Relaxed structures: Fm-3m NaCl(100) on P63mc InN(10-10)

4 cells of NaCl(100) on 3 of InN(10-10), with [001] along [0001]; the film is strained by +3.1% and −4.3% in the plane and +0.6% along its normal. The learned potential PET-MAD placed the film on the substrate, for up to three pairs of terminations. DFT then relaxed up to 6 Å on each side of the interface, with the rest of the substrate held and the rest of the film rigid, and the same atoms of each slab alone.

The interface (28 Cl, 48 In, 48 N and 28 Na atoms), relaxed in r2SCAN+rVV10:
152
Lattice="0 5.723 0 -10.6212 0 0 0 0 56" pbc="T T F"
N -8.852 3.538 6.778
N -5.312 3.538 6.778
N -1.771 3.538 6.778
In -8.853 5.551 7.066
In -5.313 5.551 7.066
In -1.772 5.551 7.066
In -7.081 2.881 7.709
In -3.54 2.881 7.709
In 0 2.881 7.709
N -7.083 0.724 7.793
N -3.542 0.724 7.793
N -0.002 0.724 7.793
N -7.081 3.559 9.826
N -3.541 3.559 9.826
N -0.001 3.559 9.826
In -7.082 5.714 9.894
In -3.542 5.714 9.894
In -0.001 5.714 9.894
In -8.851 2.888 10.843
In -5.311 2.888 10.843
In -1.771 2.888 10.843
N -8.852 0.715 10.854
N -5.312 0.715 10.854
N -1.772 0.715 10.854
In -8.851 0.011 12.899
In -5.311 0.011 12.899
In -1.77 0.011 12.899
N -8.851 3.566 12.899
N -5.311 3.566 12.899
N -1.77 3.566 12.899
N -7.081 0.705 13.921
N -3.54 0.705 13.921
N 0 0.705 13.921
In -7.081 2.872 13.921
In -3.54 2.872 13.921
In 0 2.872 13.921
In -7.081 0.011 15.965
In -3.54 0.011 15.965
In 0 0.011 15.965
N -7.081 3.566 15.965
N -3.54 3.566 15.965
N 0 3.566 15.965
N -8.851 0.705 16.987
N -5.311 0.705 16.987
N -1.77 0.705 16.987
In -8.851 2.872 16.987
In -5.311 2.872 16.987
In -1.77 2.872 16.987
In -8.851 0.011 19.031
In -5.311 0.011 19.031
In -1.77 0.011 19.031
N -8.851 3.566 19.031
N -5.311 3.566 19.031
N -1.77 3.566 19.031
N -7.081 0.705 20.053
N -3.54 0.705 20.053
N 0 0.705 20.053
In -7.081 2.872 20.053
In -3.54 2.872 20.053
In 0 2.872 20.053
In -7.081 0.011 22.097
In -3.54 0.011 22.097
In 0 0.011 22.097
N -7.081 3.566 22.097
N -3.54 3.566 22.097
N 0 3.566 22.097
N -8.851 0.705 23.119
N -5.311 0.705 23.119
N -1.77 0.705 23.119
In -8.851 2.872 23.119
In -5.311 2.872 23.119
In -1.77 2.872 23.119
In -8.851 0.022 25.164
In -5.281 0.026 25.18
In -1.8 0.026 25.18
N -8.851 3.576 25.153
N -5.276 3.576 25.165
N -1.804 3.576 25.165
N -7.069 0.706 26.145
N -0.011 0.706 26.145
In -7.06 2.861 26.105
In -0.02 2.861 26.105
In -3.54 2.861 26.222
N -3.54 0.696 26.261
In -7.069 0.023 28.231
In -0.011 0.023 28.231
N -7.065 3.59 28.166
N -0.015 3.59 28.166
N -3.54 3.575 28.332
In -3.54 0.031 28.4
In -8.851 2.713 28.87
In -5.352 2.744 29.106
In -1.728 2.744 29.106
N -8.851 0.69 29.156
N -5.356 0.674 29.294
N -1.725 0.674 29.294
Na -6.155 0.421 31.575
Na -0.925 0.421 31.575
Cl -6.141 3.321 31.669
Cl -0.939 3.321 31.668
Cl -8.851 0.415 32.498
Cl -3.54 0.463 32.469
Na -8.851 3.291 32.493
Na -3.54 3.34 32.52
Na -8.851 0.424 35.189
Cl -6.194 0.426 35.213
Na -3.541 0.439 35.18
Cl -0.888 0.425 35.213
Cl -8.851 3.284 35.178
Cl -3.541 3.299 35.193
Na -6.196 3.288 35.276
Na -0.886 3.287 35.276
Cl -8.851 0.426 38.012
Na -6.196 0.426 38.012
Cl -3.541 0.426 38.012
Na -0.885 0.426 38.012
Na -8.851 3.288 38.012
Cl -6.196 3.288 38.012
Na -3.541 3.288 38.012
Cl -0.885 3.288 38.012
Na -8.851 0.426 40.805
Cl -6.196 0.426 40.805
Na -3.541 0.426 40.805
Cl -0.885 0.426 40.805
Cl -8.851 3.288 40.805
Na -6.196 3.288 40.805
Cl -3.541 3.288 40.805
Na -0.885 3.288 40.805
Cl -8.851 0.426 43.597
Na -6.196 0.426 43.597
Cl -3.541 0.426 43.597
Na -0.885 0.426 43.597
Na -8.851 3.288 43.597
Cl -6.196 3.288 43.597
Na -3.541 3.288 43.597
Cl -0.885 3.288 43.597
Na -8.841 0.434 46.408
Cl -6.19 0.425 46.375
Na -3.531 0.434 46.408
Cl -0.879 0.425 46.375
Cl -8.845 3.287 46.375
Na -6.186 3.296 46.408
Cl -3.534 3.287 46.375
Na -0.876 3.296 46.408
Na -6.192 0.429 49.125
Na -0.881 0.429 49.125
Na -8.847 3.291 49.125
Na -3.537 3.291 49.125
Cl -8.847 0.426 49.234
Cl -3.536 0.426 49.234
Cl -6.192 3.288 49.234
Cl -0.881 3.288 49.234

The strained slab of Fm-3m NaCl(100) alone (28 Cl and 28 Na atoms), relaxed in r2SCAN+rVV10:
56
Lattice="0 5.723 0 -10.6212 0 0 0 0 30.24" pbc="T T F"
Cl -8.849 0.414 6.692
Cl -3.538 0.414 6.698
Cl -6.196 3.276 6.7
Cl -0.881 3.276 6.7
Na -6.193 0.415 6.807
Na -0.883 0.415 6.807
Na -8.85 3.278 6.807
Na -3.538 3.279 6.817
Na -8.85 0.414 9.502
Cl -6.196 0.413 9.549
Na -3.54 0.414 9.506
Cl -0.884 0.413 9.549
Cl -8.851 3.274 9.547
Na -6.195 3.277 9.51
Cl -3.54 3.275 9.55
Na -0.884 3.276 9.511
Cl -8.852 0.413 12.326
Na -6.197 0.413 12.326
Cl -3.542 0.413 12.326
Na -0.887 0.413 12.326
Na -8.852 3.275 12.326
Cl -6.197 3.275 12.326
Na -3.542 3.275 12.326
Cl -0.887 3.275 12.326
Na -8.852 0.413 15.119
Cl -6.197 0.413 15.119
Na -3.542 0.413 15.119
Cl -0.887 0.413 15.119
Cl -8.852 3.275 15.119
Na -6.197 3.275 15.119
Cl -3.542 3.275 15.119
Na -0.887 3.275 15.119
Cl -8.852 0.413 17.912
Na -6.197 0.413 17.912
Cl -3.542 0.413 17.912
Na -0.887 0.413 17.912
Na -8.852 3.275 17.912
Cl -6.197 3.275 17.912
Na -3.542 3.275 17.912
Cl -0.887 3.275 17.912
Na -8.843 0.421 20.723
Cl -6.191 0.412 20.689
Na -3.532 0.421 20.723
Cl -0.88 0.412 20.689
Cl -8.846 3.274 20.689
Na -6.187 3.283 20.723
Cl -3.536 3.274 20.689
Na -0.877 3.283 20.723
Na -6.193 0.416 23.439
Na -0.883 0.416 23.439
Na -8.849 3.278 23.439
Na -3.538 3.278 23.439
Cl -8.848 0.413 23.549
Cl -3.538 0.413 23.549
Cl -6.193 3.275 23.549
Cl -0.882 3.275 23.549
